Relaxed crystal structures

Zr3Ir2C2 (R-3m), relaxed in r2SCAN:
{"group": "R-3m", "cell": {"a": 3.24, "c": 34.737}, "sites": [["Zr", "3a", 0, 0, 0], ["Zr", "6c", 0, 0, 0.2548], ["Ir", "6c", 0, 0, 0.1381], ["C", "6c", 0, 0, 0.3738]]}

Zr4Ta4C7 (I4/mmm), relaxed in r2SCAN:
{"group": "I4/mmm", "cell": {"a": 4.581, "c": 18.194}, "sites": [["Ta", "4c", 0, 0.5, 0], ["Ta", "4e", 0, 0, 0.1263], ["Zr", "4e", 0, 0, 0.3771], ["Zr", "4d", 0, 0.5, 0.25], ["C", "2b", 0, 0, 0.5], ["C", "8g", 0, 0.5, 0.1207], ["C", "4e", 0, 0, 0.2443]]}

Zr7C3S6 (P-31m), relaxed in r2SCAN:
{"group": "P-31m", "cell": {"a": 6.015, "c": 8.929}, "sites": [["Zr", "6k", 0.3335, 0, 0.1408], ["Zr", "1b", 0, 0, 0.5], ["S", "6k", 0.6628, 0, 0.3295], ["C", "1a", 0, 0, 0], ["C", "2c", "1/3", "2/3", 0]]}

Zr7C3Te6 (P-31m), relaxed in OFR2:
{"group": "P-31m", "cell": {"a": 6.285, "c": 10.015}, "sites": [["Zr", "6k", 0.3317, 0, 0.1187], ["Zr", "1b", 0, 0, 0.5], ["Te", "6k", 0.6529, 0, 0.3229], ["C", "1a", 0, 0, 0], ["C", "2c", "1/3", "2/3", 0]]}

Zr8C3Se6 (P21/m), relaxed in r2SCAN:
{"group": "P2_1/m", "cell": {"a": 6.177, "b": 10.628, "c": 9.597, "beta": 90.28}, "sites": [["Zr", "2e", 0.0843, 0.25, 0.1212], ["Zr", "2e", 0.4145, 0.25, 0.8738], ["Zr", "4f", 0.0856, 0.5814, 0.1237], ["Zr", "4f", 0.2322, 0.0903, 0.4984], ["Zr", "4f", 0.4183, 0.5831, 0.8786], ["C", "2e", 0.7485, 0.25, 0.9983], ["C", "4f", 0.2494, 0.0839, 0.9987], ["Se", "2e", 0.0627, 0.25, 0.6801], ["Se", "2e", 0.4251, 0.25, 0.3198], ["Se", "4f", 0.0942, 0.589, 0.6804], ["Se", "4f", 0.4157, 0.5856, 0.3262]]}

Zr7C3Se6 (C2/m), relaxed in r2SCAN:
{"group": "C2/m", "cell": {"a": 6.118, "b": 10.599, "c": 9.655, "beta": 102.25}, "sites": [["Zr", "2d", 0, 0.5, 0.5], ["Zr", "4i", 0.3778, 0, 0.1317], ["Zr", "8j", 0.377, 0.3335, 0.1308], ["Se", "4i", 0.7818, 0, 0.3248], ["Se", "8j", 0.7719, 0.33, 0.3253], ["C", "2a", 0, 0, 0], ["C", "4g", 0, 0.333, 0]]}
